Relaxed structures from a DFT study of the fcc Rh(001) / 6.9 O atoms per nm² / fcc Rh(001) junction

They can include metastable forms and reference structures, such as a clean host or a free molecule. Learned potentials proposed many of the starting structures, and made any amorphous part.

The stack (O4Rh79), relaxed in r2SCAN under constraints:
83
Lattice="7.6016 0 0 0 7.6016 0 0 0 31" pbc="T T F"
Rh 1.9 0 6.5
Rh 5.701 0 6.5
Rh 0 1.9 6.5
Rh 3.801 1.9 6.5
Rh 1.9 3.801 6.5
Rh 5.701 3.801 6.5
Rh 0 5.701 6.5
Rh 3.801 5.701 6.5
Rh 0 0 8.4
Rh 3.801 0 8.4
Rh 1.9 1.9 8.4
Rh 5.701 1.9 8.4
Rh 0 3.801 8.4
Rh 3.801 3.801 8.4
Rh 1.9 5.701 8.4
Rh 5.701 5.701 8.4
Rh 0 1.9 10.292
Rh 3.801 1.9 10.284
Rh 1.903 3.804 10.292
Rh 5.688 3.814 10.284
Rh 0 5.701 10.284
Rh 3.801 5.701 10.311
Rh 1.913 7.589 10.284
Rh 5.698 7.598 10.292
Rh 2 1.806 12.169
Rh 5.601 1.995 12.169
Rh 7.508 3.902 12.17
Rh 0.094 7.501 12.17
Rh 3.77 3.826 12.26
Rh 1.926 5.671 12.261
Rh 5.675 5.731 12.261
Rh 3.831 7.576 12.261
O 6.743 1.042 13.372
O 0.858 2.759 13.372
Rh 5.609 3.893 14.107
Rh 1.993 7.509 14.107
Rh 3.801 1.9 14.263
Rh 0 5.701 14.266
Rh 3.801 5.701 14.267
Rh 1.992 3.892 14.41
Rh 5.609 7.51 14.41
O 0.859 1.041 15.144
O 6.742 2.76 15.144
Rh 3.831 3.823 16.262
Rh 1.923 5.731 16.262
Rh 5.679 5.671 16.262
Rh 3.771 7.579 16.262
Rh 5.603 1.805 16.35
Rh 1.998 1.995 16.35
Rh 0.095 3.899 16.35
Rh 7.506 7.503 16.35
Rh 0 1.9 18.207
Rh 3.801 1.9 18.22
Rh 1.918 3.819 18.22
Rh 5.701 3.802 18.209
Rh 0 5.701 18.22
Rh 3.801 5.701 18.191
Rh 1.901 7.601 18.209
Rh 5.683 7.583 18.221
Rh 7.6 0.006 20.127
Rh 1.894 1.902 20.126
Rh 5.708 1.898 20.126
Rh 0.002 3.794 20.127
Rh 3.807 3.803 20.125
Rh 1.902 5.707 20.126
Rh 5.7 5.695 20.126
Rh 3.795 7.6 20.125
Rh 1.9 0 22.015
Rh 5.701 0 22.015
Rh 0 1.9 22.015
Rh 3.801 1.9 22.015
Rh 1.9 3.801 22.015
Rh 5.701 3.801 22.015
Rh 0 5.701 22.015
Rh 3.801 5.701 22.015
Rh 0 0 23.915
Rh 3.801 0 23.915
Rh 1.9 1.9 23.915
Rh 5.701 1.9 23.915
Rh 0 3.801 23.915
Rh 3.801 3.801 23.915
Rh 1.9 5.701 23.915
Rh 5.701 5.701 23.915

The stack (O4Rh78), relaxed in r2SCAN under constraints:
82
Lattice="7.6016 0 0 0 7.6016 0 0 0 31" pbc="T T F"
Rh 1.9 0 6.5
Rh 5.701 0 6.5
Rh 0 1.9 6.5
Rh 3.801 1.9 6.5
Rh 1.9 3.801 6.5
Rh 5.701 3.801 6.5
Rh 0 5.701 6.5
Rh 3.801 5.701 6.5
Rh 0 0 8.4
Rh 3.801 0 8.4
Rh 1.9 1.9 8.4
Rh 5.701 1.9 8.4
Rh 0 3.801 8.4
Rh 3.801 3.801 8.4
Rh 1.9 5.701 8.4
Rh 5.701 5.701 8.4
Rh 0 1.907 10.309
Rh 3.796 1.9 10.29
Rh 1.905 3.801 10.29
Rh 5.702 3.794 10.309
Rh 0.008 5.703 10.294
Rh 3.809 5.703 10.272
Rh 1.893 7.6 10.272
Rh 5.693 7.6 10.294
Rh 0.017 0.002 12.195
Rh 3.795 0.005 12.19
Rh 1.907 1.9 12.216
Rh 5.685 1.924 12.212
Rh 0.017 3.778 12.212
Rh 3.794 3.801 12.216
Rh 1.906 5.697 12.19
Rh 5.684 5.699 12.195
Rh 0.059 5.764 14.027
Rh 5.642 7.539 14.027
Rh 1.926 0.001 14.108
Rh 0.076 1.913 14.134
Rh 3.789 1.912 14.14
Rh 1.912 3.789 14.14
Rh 5.625 3.788 14.134
Rh 3.775 5.7 14.108
O 6.838 0.643 15.373
O 6.464 5.058 15.373
Rh 3.758 0.035 15.974
Rh 1.943 5.666 15.974
Rh 1.925 1.926 16.104
Rh 3.775 3.775 16.104
Rh 5.67 1.937 16.242
Rh 0.03 3.764 16.242
O 5.051 6.469 16.846
O 0.649 6.833 16.846
Rh 1.91 0.078 18.084
Rh 0.004 1.932 18.108
Rh 3.787 1.913 18.073
Rh 1.913 3.788 18.073
Rh 5.696 3.769 18.108
Rh 3.79 5.623 18.084
Rh 5.764 0.059 18.187
Rh 7.538 5.642 18.187
Rh 0 0.013 20.038
Rh 3.776 0.014 20.027
Rh 1.898 1.905 20.019
Rh 5.691 1.904 20.038
Rh 0.008 3.797 20.038
Rh 3.801 3.795 20.019
Rh 1.924 5.686 20.027
Rh 5.699 5.688 20.038
Rh 1.899 0 21.918
Rh 5.7 0 21.918
Rh 3.8 1.9 21.918
Rh 7.601 1.9 21.918
Rh 1.899 3.8 21.918
Rh 5.7 3.8 21.918
Rh 3.8 5.701 21.918
Rh 7.601 5.701 21.918
Rh 3.8 0 23.818
Rh 7.601 0 23.818
Rh 1.899 1.9 23.818
Rh 5.7 1.9 23.818
Rh 3.8 3.8 23.818
Rh 7.601 3.8 23.818
Rh 1.899 5.701 23.818
Rh 5.7 5.701 23.818

The stack (O4Rh78), relaxed in r2SCAN under constraints:
82
Lattice="7.6016 0 0 0 7.6016 0 0 0 31" pbc="T T F"
Rh 1.9 0 6.5
Rh 5.701 0 6.5
Rh 0 1.9 6.5
Rh 3.801 1.9 6.5
Rh 1.9 3.801 6.5
Rh 5.701 3.801 6.5
Rh 0 5.701 6.5
Rh 3.801 5.701 6.5
Rh 0 0 8.4
Rh 3.801 0 8.4
Rh 1.9 1.9 8.4
Rh 5.701 1.9 8.4
Rh 0 3.801 8.4
Rh 3.801 3.801 8.4
Rh 1.9 5.701 8.4
Rh 5.701 5.701 8.4
Rh 1.894 0.003 10.304
Rh 5.705 0.001 10.281
Rh 0.002 1.903 10.287
Rh 3.803 1.892 10.292
Rh 1.894 3.803 10.304
Rh 5.705 3.802 10.281
Rh 0.002 5.704 10.287
Rh 3.803 5.693 10.292
Rh 0.015 0.004 12.217
Rh 3.807 0.02 12.19
Rh 1.89 1.899 12.209
Rh 5.713 1.905 12.193
Rh 0.015 3.805 12.217
Rh 3.807 3.821 12.19
Rh 1.89 5.7 12.209
Rh 5.713 5.706 12.193
Rh 3.865 1.87 14.032
Rh 3.865 5.671 14.032
Rh 5.709 0 14.088
Rh 1.852 0.095 14.146
Rh 7.576 1.902 14.143
Rh 5.709 3.8 14.088
Rh 1.852 3.895 14.146
Rh 7.576 5.702 14.143
O 2.992 2.924 15.413
O 2.992 6.725 15.413
Rh 5.662 1.902 15.946
Rh 5.662 5.703 15.946
Rh 7.455 3.774 16.12
Rh 7.455 7.575 16.12
Rh 1.647 1.848 16.313
Rh 1.647 5.648 16.313
O 4.315 0.825 16.842
O 4.315 4.626 16.842
Rh 7.328 1.841 18.111
Rh 5.451 3.649 18.105
Rh 7.328 5.641 18.111
Rh 5.451 7.45 18.105
Rh 3.438 1.868 18.225
Rh 1.59 3.743 18.165
Rh 3.438 5.669 18.225
Rh 1.59 7.544 18.165
Rh 1.588 1.836 20.073
Rh 5.411 1.848 20.067
Rh 3.498 3.722 20.082
Rh 7.285 3.743 20.057
Rh 1.588 5.637 20.073
Rh 5.411 5.649 20.067
Rh 3.498 7.523 20.082
Rh 7.285 7.544 20.057
Rh 3.5 1.843 21.957
Rh 7.3 1.843 21.957
Rh 1.599 3.743 21.957
Rh 5.4 3.743 21.957
Rh 3.5 5.644 21.957
Rh 7.3 5.644 21.957
Rh 1.599 7.544 21.957
Rh 5.4 7.544 21.957
Rh 1.599 1.843 23.857
Rh 5.4 1.843 23.857
Rh 3.5 3.743 23.857
Rh 7.3 3.743 23.857
Rh 1.599 5.644 23.857
Rh 5.4 5.644 23.857
Rh 3.5 7.544 23.857
Rh 7.3 7.544 23.857

The stack (O4Rh79), relaxed in r2SCAN under constraints:
83
Lattice="7.6016 0 0 0 7.6016 0 0 0 31" pbc="T T F"
Rh 1.9 0 6.5
Rh 5.701 0 6.5
Rh 0 1.9 6.5
Rh 3.801 1.9 6.5
Rh 1.9 3.801 6.5
Rh 5.701 3.801 6.5
Rh 0 5.701 6.5
Rh 3.801 5.701 6.5
Rh 0 0 8.4
Rh 3.801 0 8.4
Rh 1.9 1.9 8.4
Rh 5.701 1.9 8.4
Rh 0 3.801 8.4
Rh 3.801 3.801 8.4
Rh 1.9 5.701 8.4
Rh 5.701 5.701 8.4
Rh 1.915 0 10.287
Rh 3.791 1.895 10.289
Rh 7.599 1.905 10.28
Rh 1.904 3.803 10.288
Rh 5.688 3.811 10.287
Rh 0.002 5.699 10.287
Rh 3.809 5.702 10.304
Rh 5.698 7.588 10.288
Rh 1.974 1.83 12.213
Rh 5.596 1.961 12.157
Rh 3.76 3.815 12.246
Rh 7.509 3.881 12.166
Rh 1.951 5.686 12.228
Rh 0.097 7.539 12.159
Rh 5.678 5.715 12.269
Rh 3.837 7.573 12.269
O 6.735 1.051 13.411
O 0.801 2.774 13.449
Rh 5.532 3.657 14.107
Rh 0.122 5.807 14.09
Rh 2.023 7.516 14.12
Rh 3.782 1.865 14.327
Rh 3.813 5.675 14.263
Rh 1.988 3.88 14.458
Rh 5.609 7.518 14.463
O 0.842 1.04 15.162
O 6.664 4.68 15.25
Rh 5.652 1.899 16.327
Rh 3.822 3.796 16.309
Rh 1.908 5.705 16.31
Rh 3.744 7.6 16.316
Rh 1.981 1.962 16.408
Rh 7.489 7.514 16.388
Rh 0.11 3.686 16.507
Rh 5.564 5.768 16.451
Rh 5.661 0.003 18.286
Rh 3.797 1.891 18.273
Rh 7.577 1.865 18.281
Rh 1.922 3.801 18.3
Rh 5.686 3.769 18.275
Rh 3.763 5.697 18.275
Rh 7.597 5.698 18.279
Rh 1.884 7.577 18.266
Rh 1.898 1.889 20.182
Rh 5.696 1.888 20.206
Rh 3.802 3.787 20.2
Rh 7.592 3.782 20.191
Rh 1.885 5.693 20.199
Rh 5.686 5.686 20.181
Rh 3.781 7.59 20.195
Rh 7.586 7.58 20.188
Rh 3.79 1.886 22.083
Rh 7.591 1.886 22.083
Rh 1.89 3.787 22.083
Rh 5.691 3.787 22.083
Rh 3.79 5.687 22.083
Rh 7.591 5.687 22.083
Rh 1.89 7.587 22.083
Rh 5.691 7.587 22.083
Rh 1.89 1.886 23.983
Rh 5.691 1.886 23.983
Rh 3.79 3.787 23.983
Rh 7.591 3.787 23.983
Rh 1.89 5.687 23.983
Rh 5.691 5.687 23.983
Rh 3.79 7.587 23.983
Rh 7.591 7.587 23.983

The stack (O4Rh79), relaxed in r2SCAN under constraints:
83
Lattice="7.6016 0 0 0 7.6016 0 0 0 31" pbc="T T F"
Rh 1.9 0 6.5
Rh 5.701 0 6.5
Rh 0 1.9 6.5
Rh 3.801 1.9 6.5
Rh 1.9 3.801 6.5
Rh 5.701 3.801 6.5
Rh 0 5.701 6.5
Rh 3.801 5.701 6.5
Rh 0 0 8.4
Rh 3.801 0 8.4
Rh 1.9 1.9 8.4
Rh 5.701 1.9 8.4
Rh 0 3.801 8.4
Rh 3.801 3.801 8.4
Rh 1.9 5.701 8.4
Rh 5.701 5.701 8.4
Rh 1.893 0.002 10.302
Rh 5.698 0.002 10.284
Rh 3.801 1.9 10.28
Rh 7.597 1.905 10.295
Rh 1.901 3.798 10.285
Rh 5.707 3.802 10.288
Rh 0.003 5.697 10.277
Rh 3.805 5.703 10.302
Rh 3.799 0.035 12.198
Rh 7.594 0.012 12.202
Rh 1.891 1.919 12.226
Rh 5.697 1.903 12.228
Rh 0.01 3.796 12.225
Rh 3.788 3.757 12.179
Rh 1.878 5.693 12.197
Rh 5.74 5.703 12.163
Rh 3.854 5.646 13.897
Rh 1.79 0.108 14.068
Rh 5.595 0.087 14.114
Rh 5.788 3.714 14.129
Rh 0.074 5.63 14.125
Rh 3.782 1.926 14.231
Rh 7.595 1.895 14.191
Rh 1.93 3.787 14.212
O 2.899 6.654 15.274
O 4.826 4.848 15.37
O 6.508 6.561 15.356
Rh 0.063 3.692 16.072
Rh 1.9 1.89 16.209
Rh 5.703 1.948 16.239
Rh 0.038 0.101 16.396
Rh 3.923 0.166 16.446
Rh 3.675 3.734 16.403
Rh 1.766 5.601 16.416
O 6.514 4.877 17.089
Rh 7.586 1.954 18.24
Rh 1.889 0.066 18.256
Rh 5.674 0.089 18.292
Rh 3.754 1.935 18.298
Rh 1.853 3.809 18.282
Rh 5.567 3.776 18.331
Rh 0.008 5.842 18.342
Rh 3.748 5.753 18.285
Rh 3.771 0.042 20.197
Rh 7.569 0.069 20.206
Rh 1.861 1.947 20.199
Rh 5.675 1.956 20.215
Rh 7.568 3.841 20.208
Rh 3.75 3.856 20.211
Rh 1.863 5.748 20.201
Rh 5.648 5.763 20.193
Rh 1.865 0.05 22.093
Rh 5.666 0.05 22.093
Rh 3.766 1.951 22.093
Rh 7.566 1.951 22.093
Rh 1.865 3.851 22.093
Rh 5.666 3.851 22.093
Rh 3.766 5.751 22.093
Rh 7.566 5.751 22.093
Rh 3.766 0.05 23.994
Rh 7.566 0.05 23.994
Rh 1.865 1.951 23.994
Rh 5.666 1.951 23.994
Rh 3.766 3.851 23.994
Rh 7.566 3.851 23.994
Rh 1.865 5.751 23.994
Rh 5.666 5.751 23.994

The stack (O4Rh78), relaxed in r2SCAN under constraints:
82
Lattice="7.6016 0 0 0 7.6016 0 0 0 31" pbc="T T F"
Rh 1.9 0 6.5
Rh 5.701 0 6.5
Rh 0 1.9 6.5
Rh 3.801 1.9 6.5
Rh 1.9 3.801 6.5
Rh 5.701 3.801 6.5
Rh 0 5.701 6.5
Rh 3.801 5.701 6.5
Rh 0 0 8.4
Rh 3.801 0 8.4
Rh 1.9 1.9 8.4
Rh 5.701 1.9 8.4
Rh 0 3.801 8.4
Rh 3.801 3.801 8.4
Rh 1.9 5.701 8.4
Rh 5.701 5.701 8.4
Rh 5.706 0.001 10.289
Rh 3.799 1.911 10.294
Rh 7.6 1.9 10.287
Rh 1.894 3.799 10.303
Rh 5.707 3.799 10.283
Rh 0.009 5.698 10.275
Rh 3.806 5.694 10.308
Rh 1.892 7.6 10.291
Rh 3.807 0.026 12.202
Rh 1.894 1.902 12.221
Rh 5.697 1.903 12.209
Rh 3.805 3.786 12.199
Rh 7.591 3.793 12.212
Rh 1.88 5.703 12.219
Rh 5.711 5.699 12.182
Rh 0.003 7.601 12.206
Rh 3.88 5.805 13.998
Rh 5.711 0.021 14.117
Rh 3.815 1.889 14.123
Rh 7.566 1.898 14.114
Rh 1.821 3.754 14.111
Rh 5.669 3.776 14.129
Rh 7.55 5.689 14.092
Rh 1.907 7.597 14.062
O 2.743 5.005 15.296
Rh 7.501 3.715 16.02
Rh 5.697 5.674 15.976
Rh 1.941 1.863 16.108
Rh 5.673 1.865 16.065
O 1.922 7.49 16.117
Rh 7.536 7.584 16.063
Rh 3.85 3.696 16.209
O 4.365 6.868 16.785
O 1.073 4.98 16.895
Rh 5.648 0.059 18.056
Rh 3.787 1.904 18.094
Rh 7.543 1.894 18.088
Rh 1.941 3.738 18.116
Rh 5.685 3.755 18.079
Rh 3.759 5.65 18.168
Rh 7.483 5.782 18.155
Rh 1.875 7.599 18.166
Rh 1.863 1.888 20.017
Rh 5.665 1.884 20.024
Rh 3.777 3.786 20.037
Rh 7.56 3.77 20.022
Rh 1.872 5.691 20.031
Rh 3.762 7.6 20.027
Rh 7.551 7.599 20.026
Rh 5.677 5.665 20.052
Rh 3.765 1.878 21.917
Rh 7.566 1.878 21.917
Rh 1.865 3.779 21.917
Rh 5.665 3.779 21.917
Rh 3.765 5.679 21.917
Rh 7.566 5.679 21.917
Rh 1.865 7.58 21.917
Rh 5.665 7.58 21.917
Rh 1.865 1.878 23.818
Rh 5.665 1.878 23.818
Rh 3.765 3.779 23.818
Rh 7.566 3.779 23.818
Rh 1.865 5.679 23.818
Rh 5.665 5.679 23.818
Rh 3.765 7.58 23.818
Rh 7.566 7.58 23.818

The stack (O4Rh79), relaxed in r2SCAN under constraints:
83
Lattice="7.6016 0 0 0 7.6016 0 0 0 31" pbc="T T F"
Rh 1.9 0 6.5
Rh 5.701 0 6.5
Rh 0 1.9 6.5
Rh 3.801 1.9 6.5
Rh 1.9 3.801 6.5
Rh 5.701 3.801 6.5
Rh 0 5.701 6.5
Rh 3.801 5.701 6.5
Rh 0 0 8.4
Rh 3.801 0 8.4
Rh 1.9 1.9 8.4
Rh 5.701 1.9 8.4
Rh 0 3.801 8.4
Rh 3.801 3.801 8.4
Rh 1.9 5.701 8.4
Rh 5.701 5.701 8.4
Rh 0 1.878 10.293
Rh 3.795 1.906 10.287
Rh 1.919 3.783 10.29
Rh 5.705 3.802 10.283
Rh 3.824 5.701 10.293
Rh 7.599 5.705 10.291
Rh 1.9 7.597 10.283
Rh 5.707 7.595 10.305
Rh 3.791 0.034 12.206
Rh 1.921 1.844 12.228
Rh 5.669 1.911 12.205
Rh 7.556 3.689 12.151
Rh 3.856 3.78 12.227
Rh 2.012 5.747 12.152
Rh 5.725 5.7 12.241
Rh 0.001 7.578 12.241
O 1.374 4.327 13.274
Rh 5.533 0.169 14.081
Rh 7.535 1.798 14.085
Rh 3.904 5.768 14.085
Rh 1.943 0.015 14.249
Rh 3.748 1.954 14.212
Rh 5.687 3.759 14.248
Rh 0.164 5.537 14.154
O 1.114 2.878 15.135
O 2.823 4.59 15.136
O 6.635 6.669 15.203
Rh 5.744 1.842 16.234
Rh 3.86 7.559 16.235
Rh 7.556 3.845 16.337
Rh 1.857 5.747 16.339
Rh 0.145 0.103 16.405
Rh 2.068 1.786 16.373
Rh 3.916 3.634 16.373
Rh 5.599 5.557 16.405
Rh 1.941 3.762 18.242
Rh 0.04 5.662 18.237
Rh 5.741 7.562 18.214
Rh 3.87 1.831 18.257
Rh 0.04 1.877 18.254
Rh 5.742 3.732 18.258
Rh 3.825 5.662 18.253
Rh 1.969 7.562 18.258
Rh 5.746 5.655 20.149
Rh 0.047 7.557 20.15
Rh 5.755 1.847 20.17
Rh 1.947 1.863 20.16
Rh 0.05 3.762 20.163
Rh 3.839 3.755 20.159
Rh 1.94 5.652 20.162
Rh 3.855 7.55 20.17
Rh 0.046 1.855 22.05
Rh 3.847 1.855 22.05
Rh 1.946 3.756 22.05
Rh 5.747 3.756 22.05
Rh 0.046 5.656 22.05
Rh 3.847 5.656 22.05
Rh 1.946 7.556 22.05
Rh 5.747 7.556 22.05
Rh 1.946 1.855 23.95
Rh 5.747 1.855 23.95
Rh 0.046 3.756 23.95
Rh 3.847 3.756 23.95
Rh 1.946 5.656 23.95
Rh 5.747 5.656 23.95
Rh 0.046 7.556 23.95
Rh 3.847 7.556 23.95

The stack (O4Rh78), relaxed in r2SCAN under constraints:
82
Lattice="7.6016 0 0 0 7.6016 0 0 0 31" pbc="T T F"
Rh 1.9 0 6.5
Rh 5.701 0 6.5
Rh 0 1.9 6.5
Rh 3.801 1.9 6.5
Rh 1.9 3.801 6.5
Rh 5.701 3.801 6.5
Rh 0 5.701 6.5
Rh 3.801 5.701 6.5
Rh 0 0 8.4
Rh 3.801 0 8.4
Rh 1.9 1.9 8.4
Rh 5.701 1.9 8.4
Rh 0 3.801 8.4
Rh 3.801 3.801 8.4
Rh 1.9 5.701 8.4
Rh 5.701 5.701 8.4
Rh 1.901 0.002 10.3
Rh 5.705 0.005 10.286
Rh 0.001 1.9 10.299
Rh 3.797 1.899 10.288
Rh 1.899 3.797 10.288
Rh 5.701 3.798 10.293
Rh 0.005 5.705 10.285
Rh 3.798 5.701 10.293
Rh 1.909 1.909 12.205
Rh 5.693 1.891 12.191
Rh 3.798 3.798 12.21
Rh 7.598 3.794 12.206
Rh 1.891 5.693 12.191
Rh 5.689 5.689 12.221
Rh 3.794 7.598 12.207
Rh 7.591 7.592 12.213
Rh 3.795 1.923 14.104
Rh 7.545 1.941 14.098
Rh 1.923 3.795 14.105
Rh 5.691 3.795 14.102
Rh 3.794 5.691 14.101
Rh 7.577 5.676 14.054
Rh 1.941 7.544 14.099
Rh 5.676 7.577 14.055
O 0.69 0.69 15.394
Rh 3.813 3.813 15.986
Rh 3.788 0.022 16.086
Rh 5.738 1.973 16.099
Rh 0.023 3.788 16.086
Rh 1.974 5.737 16.1
O 7.59 5.774 16.111
O 5.774 7.588 16.112
Rh 1.949 1.949 16.21
O 5.073 5.072 16.807
Rh 1.976 0.074 18.094
Rh 5.795 0.085 18.146
Rh 0.075 1.975 18.094
Rh 3.842 1.97 18.084
Rh 1.97 3.841 18.085
Rh 5.822 3.819 18.094
Rh 0.086 5.794 18.145
Rh 3.821 5.821 18.094
Rh 0.076 0.075 19.992
Rh 3.873 0.068 20.02
Rh 1.966 1.965 19.999
Rh 5.764 1.97 20.004
Rh 0.069 3.872 20.021
Rh 3.855 3.854 20.01
Rh 1.972 5.763 20.003
Rh 5.773 5.772 20.002
Rh 1.964 0.063 21.896
Rh 5.765 0.063 21.896
Rh 0.063 1.963 21.896
Rh 3.864 1.963 21.896
Rh 1.964 3.864 21.896
Rh 5.765 3.864 21.896
Rh 0.063 5.764 21.896
Rh 3.864 5.764 21.896
Rh 0.063 0.063 23.797
Rh 3.864 0.063 23.797
Rh 1.964 1.963 23.797
Rh 5.765 1.963 23.797
Rh 0.063 3.864 23.797
Rh 3.864 3.864 23.797
Rh 1.964 5.764 23.797
Rh 5.765 5.764 23.797

The stack (O4Rh80), relaxed in r2SCAN under constraints:
84
Lattice="7.6016 0 0 0 7.6016 0 0 0 31" pbc="T T F"
Rh 1.9 0 6.5
Rh 5.701 0 6.5
Rh 0 1.9 6.5
Rh 3.801 1.9 6.5
Rh 1.9 3.801 6.5
Rh 5.701 3.801 6.5
Rh 0 5.701 6.5
Rh 3.801 5.701 6.5
Rh 0 0 8.4
Rh 3.801 0 8.4
Rh 1.9 1.9 8.4
Rh 5.701 1.9 8.4
Rh 0 3.801 8.4
Rh 3.801 3.801 8.4
Rh 1.9 5.701 8.4
Rh 5.701 5.701 8.4
Rh 5.705 0.002 10.284
Rh 3.803 1.903 10.283
Rh 7.599 1.904 10.291
Rh 1.899 3.797 10.283
Rh 5.704 3.797 10.291
Rh 3.799 5.702 10.293
Rh 7.598 5.7 10.284
Rh 1.902 7.6 10.293
Rh 3.83 0.029 12.164
Rh 7.571 0.015 12.199
Rh 1.886 1.931 12.198
Rh 5.718 1.918 12.247
Rh 3.815 3.771 12.198
Rh 7.585 3.783 12.247
Rh 1.871 5.672 12.164
Rh 5.731 5.686 12.199
Rh 1.899 0.002 13.895
Rh 3.802 5.699 13.895
Rh 5.813 0.111 14.154
Rh 3.913 2.013 14.155
Rh 1.788 3.688 14.156
Rh 7.49 5.59 14.154
Rh 0.002 1.897 14.361
Rh 5.698 3.805 14.36
O 2.85 0.915 15.376
O 2.85 4.788 15.377
O 0.987 6.652 15.376
O 4.713 6.652 15.377
Rh 5.698 1.898 16.393
Rh 0.002 3.806 16.393
Rh 7.49 0.112 16.599
Rh 1.788 2.015 16.597
Rh 3.913 3.69 16.598
Rh 5.813 5.592 16.599
Rh 3.802 0.004 16.858
Rh 1.899 5.701 16.858
Rh 7.584 1.92 18.506
Rh 5.718 3.785 18.506
Rh 1.871 0.03 18.589
Rh 5.731 0.017 18.554
Rh 3.815 1.932 18.555
Rh 1.886 3.772 18.555
Rh 3.829 5.674 18.589
Rh 7.571 5.688 18.554
Rh 3.799 0 20.46
Rh 7.597 0.003 20.469
Rh 1.898 1.905 20.469
Rh 5.704 1.905 20.462
Rh 3.802 3.799 20.469
Rh 7.599 3.799 20.462
Rh 1.902 5.704 20.46
Rh 5.705 5.701 20.469
Rh 1.9 0.002 22.352
Rh 5.701 0.002 22.352
Rh 0 1.902 22.352
Rh 3.801 1.902 22.352
Rh 1.9 3.802 22.352
Rh 5.701 3.802 22.352
Rh 0 5.703 22.352
Rh 3.801 5.703 22.352
Rh 0 0.002 24.253
Rh 3.801 0.002 24.253
Rh 1.9 1.902 24.253
Rh 5.701 1.902 24.253
Rh 0 3.802 24.253
Rh 3.801 3.802 24.253
Rh 1.9 5.703 24.253
Rh 5.701 5.703 24.253

The stack (O4Rh79), relaxed in r2SCAN under constraints:
83
Lattice="7.6016 0 0 0 7.6016 0 0 0 31" pbc="T T F"
Rh 1.9 0 6.5
Rh 5.701 0 6.5
Rh 0 1.9 6.5
Rh 3.801 1.9 6.5
Rh 1.9 3.801 6.5
Rh 5.701 3.801 6.5
Rh 0 5.701 6.5
Rh 3.801 5.701 6.5
Rh 0 0 8.4
Rh 3.801 0 8.4
Rh 1.9 1.9 8.4
Rh 5.701 1.9 8.4
Rh 0 3.801 8.4
Rh 3.801 3.801 8.4
Rh 1.9 5.701 8.4
Rh 5.701 5.701 8.4
Rh 1.905 0.001 10.286
Rh 5.695 0 10.285
Rh 3.795 1.893 10.296
Rh 7.599 1.906 10.28
Rh 1.896 3.8 10.29
Rh 5.703 3.798 10.307
Rh 0.001 5.701 10.297
Rh 3.813 5.704 10.283
Rh 0.006 0.026 12.127
Rh 1.898 1.917 12.205
Rh 5.675 1.89 12.197
Rh 0.003 3.793 12.24
Rh 3.781 3.793 12.216
Rh 1.951 5.687 12.172
Rh 5.679 5.701 12.196
Rh 3.8 7.597 12.249
Rh 5.592 3.718 14.037
Rh 0.149 5.81 13.954
Rh 1.93 0.041 14.149
Rh 3.753 1.874 14.168
Rh 7.592 1.9 14.153
Rh 1.891 3.769 14.166
Rh 3.802 5.713 14.171
Rh 5.672 7.595 14.179
O 7.561 0.028 14.952
O 6.665 4.832 15.24
Rh 5.576 1.983 16.043
Rh 1.976 5.592 16.026
Rh 3.726 0.021 16.185
Rh 1.953 1.916 16.191
Rh 3.76 3.779 16.201
Rh 0.105 3.657 16.367
Rh 5.449 5.772 16.384
O 0.775 6.686 17.032
O 6.689 0.824 17.081
Rh 1.923 0.056 18.245
Rh 3.769 1.891 18.177
Rh 5.626 3.749 18.192
Rh 1.894 3.766 18.224
Rh 3.693 5.649 18.235
Rh 0.06 1.932 18.305
Rh 7.452 5.581 18.297
Rh 5.536 7.495 18.308
Rh 1.86 1.865 20.179
Rh 5.634 1.872 20.165
Rh 3.749 3.761 20.154
Rh 7.542 3.763 20.176
Rh 1.838 5.656 20.175
Rh 5.631 5.651 20.18
Rh 3.729 7.567 20.177
Rh 7.544 7.56 20.18
Rh 3.741 1.861 22.062
Rh 7.542 1.861 22.062
Rh 1.841 3.762 22.062
Rh 5.641 3.762 22.062
Rh 3.741 5.662 22.062
Rh 7.542 5.662 22.062
Rh 1.841 7.563 22.062
Rh 5.641 7.563 22.062
Rh 1.841 1.861 23.962
Rh 5.641 1.861 23.962
Rh 3.741 3.762 23.962
Rh 7.542 3.762 23.962
Rh 1.841 5.662 23.962
Rh 5.641 5.662 23.962
Rh 3.741 7.563 23.962
Rh 7.542 7.563 23.962
